Relaxed structures from a DFT study of an SnS-type monolayer of GeSe; at +4% strain along the zigzag axis with the other axis held

They can include metastable forms, forms that only their symmetry keeps from distorting, and reference structures, such as a clean host or a free molecule. Many lattices were held, and may come from another functional.

A free-standing sheet (2 Ge and 2 Se atoms), relaxed in r2SCAN+rVV10:
4
Lattice="4.6158 0 0 0 3.9232 0 0 0 17" pbc="T T F"
Se 0.21 0 7.223
Ge 2.518 1.962 7.353
Ge 0.21 0 9.647
Se 2.518 1.962 9.777

A free-standing sheet (2 Ge and 2 Se atoms), relaxed in r2SCAN+rVV10:
4
Lattice="4.6158 0 0 0 3.9232 0 0 0 17" pbc="T T F"
Ge 2.818 1.962 7.198
Se 4.526 0 7.319
Se 2.218 1.962 9.639
Ge 0.509 3.922 9.76

A free-standing sheet (2 Ge and 2 Se atoms), relaxed in r2SCAN+rVV10:
4
Lattice="4.6158 0 0 0 3.9232 0 0 0 17" pbc="T T F"
Ge 2.063 1.962 7.21
Se 0.317 0 7.282
Se 2.41 1.962 9.718
Ge 0.665 0 9.79

A free-standing sheet (2 Ge and 2 Se atoms), relaxed in r2SCAN+rVV10:
4
Lattice="4.6158 0 0 0 3.9232 0 0 0 17" pbc="T T F"
Ge 2.518 2.153 7.322
Se 0.21 3.731 7.265
Ge 0.21 0.192 9.678
Se 2.518 1.77 9.735

A free-standing sheet (2 Ge and 2 Se atoms), relaxed in r2SCAN+rVV10 while held at one point of the path of reversal:
4
Lattice="4.6158 0 0 0 3.9232 0 0 0 17" pbc="T T F"
Ge 2.06 1.961 7.187
Se 0.315 0 7.264
Se 2.412 1.962 9.694
Ge 0.667 0 9.772

A free-standing sheet (2 Ge and 2 Se atoms), relaxed in r2SCAN:
4
Lattice="4.7529 0 0 0 3.9031 0 0 0 17" pbc="T T F"
Se 0.216 0 7.223
Ge 2.592 1.952 7.367
Ge 0.216 0 9.633
Se 2.592 1.952 9.777

A free-standing sheet (2 Ge and 2 Se atoms), relaxed in r2SCAN:
4
Lattice="4.7529 0 0 0 3.9031 0 0 0 17" pbc="T T F"
Ge 2.929 1.952 7.182
Se 4.633 0 7.346
Se 2.256 1.952 9.613
Ge 0.552 3.902 9.776

A free-standing sheet (2 Ge and 2 Se atoms), relaxed in r2SCAN:
4
Lattice="4.7529 0 0 0 3.9031 0 0 0 17" pbc="T T F"
Ge 2.084 1.952 7.193
Se 0.346 0 7.295
Se 2.462 1.952 9.705
Ge 0.725 0 9.807

A free-standing sheet (2 Ge and 2 Se atoms), relaxed in r2SCAN:
4
Lattice="4.7529 0 0 0 3.9031 0 0 0 17" pbc="T T F"
Ge 2.592 2.167 7.332
Se 0.216 3.688 7.276
Ge 0.216 0.215 9.668
Se 2.592 1.736 9.724

A free-standing sheet (2 Ge and 2 Se atoms), relaxed in r2SCAN while held at one point of the path of reversal:
4
Lattice="4.7529 0 0 0 3.9031 0 0 0 17" pbc="T T F"
Ge 2.076 1.951 7.166
Se 0.34 0 7.282
Se 2.468 1.952 9.677
Ge 0.732 0 9.792

A free-standing sheet (2 Ge and 2 Se atoms), relaxed in PBEsol:
4
Lattice="4.0706 0 0 0 4.101 0 0 0 17" pbc="T T F"
Se 0.047 0.008 7.218
Ge 2.358 2.042 7.348
Ge 0.323 4.095 9.694
Se 2.083 2.058 9.824

A free-standing sheet (2 Ge and 2 Se atoms), relaxed in PBEsol:
4
Lattice="4.0706 0 0 0 4.101 0 0 0 17" pbc="T T F"
Se 0.185 0 7.178
Ge 2.219 2.051 7.349
Ge 0.186 0 9.651
Se 2.22 2.051 9.822

A free-standing sheet (2 Ge and 2 Se atoms), relaxed in PBEsol:
4
Lattice="4.0706 0 0 0 4.101 0 0 0 17" pbc="T T F"
Se 0.185 3.956 7.199
Ge 2.22 2.196 7.324
Ge 0.185 0.145 9.676
Se 2.22 1.905 9.801

A free-standing sheet (2 Ge and 2 Se atoms), relaxed in PBEsol while held at one point of the path of reversal:
4
Lattice="4.0706 0 0 0 4.101 0 0 0 17" pbc="T T F"
Se 0.185 3.955 7.22
Ge 2.221 2.195 7.344
Ge 0.184 0.147 9.698
Se 2.221 1.905 9.821

A free-standing sheet (2 Ge and 2 Se atoms), relaxed in LDA:
4
Lattice="4.0258 0 0 0 4.0691 0 0 0 17" pbc="T T F"
Se 0.053 0.009 7.226
Ge 2.326 2.024 7.35
Ge 0.313 4.061 9.692
Se 2.066 2.044 9.816

A free-standing sheet (2 Ge and 2 Se atoms), relaxed in LDA:
4
Lattice="4.0258 0 0 0 4.0691 0 0 0 17" pbc="T T F"
Se 0.183 0 7.189
Ge 2.196 2.035 7.349
Ge 0.183 0 9.651
Se 2.196 2.035 9.811

A free-standing sheet (2 Ge and 2 Se atoms), relaxed in LDA:
4
Lattice="4.0258 0 0 0 4.0691 0 0 0 17" pbc="T T F"
Se 0.183 3.928 7.207
Ge 2.196 2.175 7.326
Ge 0.183 0.141 9.674
Se 2.196 1.894 9.793

A free-standing sheet (2 Ge and 2 Se atoms), relaxed in LDA while held at one point of the path of reversal:
4
Lattice="4.0258 0 0 0 4.0691 0 0 0 17" pbc="T T F"
Se 0.183 3.927 7.229
Ge 2.197 2.175 7.346
Ge 0.182 0.142 9.696
Se 2.196 1.893 9.813
